Relaxed structures: IrPt3Sb8

The amount of Bi in IrPt3Sb8 was varied, by putting it in place of one Sb atom (next to 3 Pt and 1 Sb) in cells of 24 and 12 atoms. In each cell the atoms and the lattice relaxed.

IrPt3Sb8 (R-3), relaxed in N12 (VASP):
{"group": "R-3", "cell": {"a": 9.059, "c": 11.141}, "sites": [["Ir", "3a", 0, 0, 0], ["Pt", "9e", 0, 0.5, 0], ["Sb", "6c", 0, 0, 0.3742], ["Sb", "18f", 0.0007, 0.7546, 0.1237]]}

IrPt3Sb8 (R-3), relaxed in r2SCAN+SOC (our DFT code):
{"group": "R-3", "cell": {"a": 9.161, "c": 11.267}, "sites": [["Ir", "3a", 0, 0, 0], ["Pt", "9e", 0, 0.5, 0], ["Sb", "6c", 0, 0, 0.3753], ["Sb", "18f", 0.0004, 0.2464, 0.8761]]}

IrPt3Sb8 (R-3), relaxed in HSE06 (our DFT code):
{"group": "R-3", "cell": {"a": 9.108, "c": 11.221}, "sites": [["Ir", "3a", 0, 0, 0], ["Pt", "9e", 0, 0.5, 0], ["Sb", "6c", 0, 0, 0.3754], ["Sb", "18f", 0.0005, 0.2461, 0.8759]]}

Bi substituting for Sb (next to 3 Pt and 1 Sb) in IrPt3Sb8 (R-3), 6.25% Bi, relaxed in r2SCAN (our DFT code):
{"group": "R3", "cell": {"a": 9.204, "c": 22.506}, "sites": [["Bi", "3a", 0, 0, 0.6873], ["Ir", "3a", 0, 0, 0.0002], ["Ir", "3a", 0, 0, 0.5005], ["Pt", "9b", 0.0003, 0.5004, 0.4999], ["Pt", "9b", 0.0068, 0.5032, 0.9995], ["Sb", "3a", 0, 0, 0.1864], ["Sb", "3a", 0, 0, 0.3112], ["Sb", "3a", 0, 0, 0.815], ["Sb", "9b", 0.0004, 0.247, 0.562], ["Sb", "9b", 0.0016, 0.247, 0.0618], ["Sb", "9b", 0.0877, 0.6673, 0.605], ["Sb", "9b", 0.0885, 0.6674, 0.105]]}

Bi substituting for Sb (next to 3 Pt and 1 Sb) in IrPt3Sb8 (R-3), 6.25% Bi, relaxed in PBEsol (our DFT code):
{"group": "R3", "cell": {"a": 9.15, "c": 22.335}, "sites": [["Bi", "3a", 0, 0, 0.6871], ["Ir", "3a", 0, 0, 0.0002], ["Ir", "3a", 0, 0, 0.5006], ["Pt", "9b", 0.0002, 0.5004, 0.4999], ["Pt", "9b", 0.0067, 0.5031, 0.9995], ["Sb", "3a", 0, 0, 0.1858], ["Sb", "3a", 0, 0, 0.3115], ["Sb", "3a", 0, 0, 0.8157], ["Sb", "9b", 0.0005, 0.754, 0.9384], ["Sb", "9b", 0.0005, 0.7548, 0.4385], ["Sb", "9b", 0.0005, 0.2467, 0.0616], ["Sb", "9b", 0.0865, 0.4191, 0.2285]]}

Bi substituting for Sb (next to 3 Pt and 1 Sb) in IrPt3Sb8 (R-3), 6.25% Bi, relaxed in N12 (VASP):
{"group": "R3", "cell": {"a": 9.12, "c": 22.165}, "sites": [["Bi", "3a", 0, 0, 0.6871], ["Ir", "3a", 0, 0, 0.0002], ["Ir", "3a", 0, 0, 0.5008], ["Pt", "9b", 0.0003, 0.5006, 0.4998], ["Pt", "9b", 0.0084, 0.5039, 0.9994], ["Sb", "3a", 0, 0, 0.1848], ["Sb", "3a", 0, 0, 0.3111], ["Sb", "3a", 0, 0, 0.817], ["Sb", "9b", 0.0001, 0.7542, 0.9386], ["Sb", "9b", 0.0002, 0.7551, 0.4386], ["Sb", "9b", 0.0008, 0.2468, 0.0615], ["Sb", "9b", 0.0864, 0.4192, 0.2284]]}

Bi substituting for Sb (next to 3 Pt and 1 Sb) in IrPt3Sb8 (R-3), 6.25% Bi, relaxed in r2SCAN+SOC (our DFT code):
{"group": "R3", "cell": {"a": 9.202, "c": 22.489}, "sites": [["Bi", "3a", 0, 0, 0.3126], ["Ir", "3a", 0, 0, 0.4995], ["Ir", "3a", 0, 0, 0.9999], ["Pt", "9b", 0.1667, 0.833, 0.8334], ["Pt", "9b", 0.17, 0.3405, 0.3338], ["Sb", "3a", 0, 0, 0.1848], ["Sb", "3a", 0, 0, 0.6887], ["Sb", "3a", 0, 0, 0.8137], ["Sb", "9b", 0.0004, 0.7541, 0.0617], ["Sb", "9b", 0.0007, 0.755, 0.5617], ["Sb", "9b", 0.0865, 0.4195, 0.1047], ["Sb", "9b", 0.0877, 0.4195, 0.6049]]}

Bi substituting for Sb (next to 3 Pt and 1 Sb) in IrPt3Sb8 (R-3), 6.25% Bi, relaxed in HSE06 (our DFT code):
{"group": "R3", "cell": {"a": 9.152, "c": 22.375}, "sites": [["Bi", "3a", 0, 0, 0.6874], ["Ir", "3a", 0, 0, 0.0002], ["Ir", "3a", 0, 0, 0.5005], ["Pt", "9b", 0.0003, 0.5004, 0.4999], ["Pt", "9b", 0.0065, 0.503, 0.9995], ["Sb", "3a", 0, 0, 0.1863], ["Sb", "3a", 0, 0, 0.3113], ["Sb", "3a", 0, 0, 0.8151], ["Sb", "9b", 0.0004, 0.2471, 0.5619], ["Sb", "9b", 0.0016, 0.247, 0.0618], ["Sb", "9b", 0.0877, 0.6673, 0.6049], ["Sb", "9b", 0.0884, 0.6673, 0.1049]]}

Bi substituting for Sb (next to 3 Pt and 1 Sb) in IrPt3Sb8 (R-3), 12.5% Bi, relaxed in r2SCAN (our DFT code):
{"group": "R3", "cell": {"a": 9.258, "c": 11.209}, "sites": [["Bi", "3a", 0, 0, 0.6282], ["Ir", "3a", 0, 0, 0.9984], ["Pt", "9b", 0.0072, 0.5036, 0.0011], ["Sb", "3a", 0, 0, 0.3724], ["Sb", "9b", 0.0019, 0.7535, 0.8766], ["Sb", "9b", 0.0887, 0.4208, 0.7893]]}

Bi substituting for Sb (next to 3 Pt and 1 Sb) in IrPt3Sb8 (R-3), 12.5% Bi, relaxed in PBEsol (our DFT code):
{"group": "R3", "cell": {"a": 9.205, "c": 11.116}, "sites": [["Bi", "3a", 0, 0, 0.6294], ["Ir", "3a", 0, 0, 0.9983], ["Pt", "9b", 0.0071, 0.5035, 0.0012], ["Sb", "3a", 0, 0, 0.3712], ["Sb", "9b", 0.0008, 0.7526, 0.877], ["Sb", "9b", 0.0878, 0.4211, 0.7889]]}

Bi substituting for Sb (next to 3 Pt and 1 Sb) in IrPt3Sb8 (R-3), 12.5% Bi, relaxed in N12 (VASP):
{"group": "R3", "cell": {"a": 9.203, "c": 10.982}, "sites": [["Bi", "3a", 0, 0, 0.6318], ["Ir", "3a", 0, 0, 0.9973], ["Pt", "9b", 0.0089, 0.5041, 0.0016], ["Sb", "3a", 0, 0, 0.3697], ["Sb", "9b", 0.0014, 0.7523, 0.8776], ["Sb", "9b", 0.089, 0.4212, 0.788]]}

Bi substituting for Sb (next to 3 Pt and 1 Sb) in IrPt3Sb8 (R-3), 12.5% Bi, relaxed in r2SCAN+SOC (our DFT code):
{"group": "R3", "cell": {"a": 9.252, "c": 11.213}, "sites": [["Bi", "3a", 0, 0, 0.628], ["Ir", "3a", 0, 0, 0.9985], ["Pt", "9b", 0.0077, 0.5039, 0.0012], ["Sb", "3a", 0, 0, 0.3719], ["Sb", "9b", 0.0018, 0.7536, 0.8765], ["Sb", "9b", 0.0885, 0.4208, 0.7895]]}

Bi substituting for Sb (next to 3 Pt and 1 Sb) in IrPt3Sb8 (R-3), 12.5% Bi, relaxed in HSE06 (our DFT code):
{"group": "R3", "cell": {"a": 9.207, "c": 11.138}, "sites": [["Bi", "3a", 0, 0, 0.6282], ["Ir", "3a", 0, 0, 0.9985], ["Pt", "9b", 0.0068, 0.5034, 0.0011], ["Sb", "3a", 0, 0, 0.3721], ["Sb", "9b", 0.002, 0.7536, 0.8766], ["Sb", "9b", 0.0886, 0.4207, 0.7893]]}
